Relaxed crystal structures

BaSr3Sn4O12 (Pm), relaxed in HSE06:
{"group": "Pm", "cell": {"a": 5.753, "b": 8.113, "c": 5.749, "beta": 89.85}, "sites": [["Ba", "1a", 0.005, 0, 0.0066], ["Sr", "1a", 0.4953, 0, 0.5183], ["Sr", "1b", -0.0033, 0.5, 0.9734], ["Sr", "1b", 0.5023, 0.5, 0.479], ["Sn", "2c", 0.5011, 0.2523, 0.9974], ["Sn", "2c", 1.0014, 0.2519, 0.4947], ["O", "1a", 0.5447, 0, 0.9769], ["O", "1a", 0.9394, 0, 0.499], ["O", "1b", 0.0625, 0.5, 0.4974], ["O", "1b", 0.4372, 0.5, 0.017], ["O", "2c", 0.232, 0.2306, 0.7656], ["O", "2c", 0.2814, 0.217, 0.2761], ["O", "2c", 0.7292, 0.2861, 0.7241], ["O", "2c", 0.7765, 0.2828, 0.2214]]}

BaSr3Zr4O12 (Pm), relaxed in HSE06:
{"group": "Pm", "cell": {"a": 5.828, "b": 8.24, "c": 5.848, "beta": 90.14}, "sites": [["Ba", "1a", 0.0009, 0, 0.0017], ["Sr", "1a", 0.4899, 0, 0.4882], ["Sr", "1b", 0.4984, 0.5, 0.5338], ["Sr", "1b", 0.9911, 0.5, 0.0408], ["Zr", "2c", 0.4958, 0.2529, 0.012], ["Zr", "2c", 0.9968, 0.2523, 0.5154], ["O", "1a", 0.5441, 0, 0.0362], ["O", "1a", 0.9294, 0, 0.5106], ["O", "1b", 0.0636, 0.5, 0.5079], ["O", "1b", 0.4247, 0.5, 0.9865], ["O", "2c", 0.2234, 0.229, 0.2392], ["O", "2c", 0.2798, 0.2133, 0.7297], ["O", "2c", 0.722, 0.2901, 0.2876], ["O", "2c", 0.7761, 0.2855, 0.7921]]}
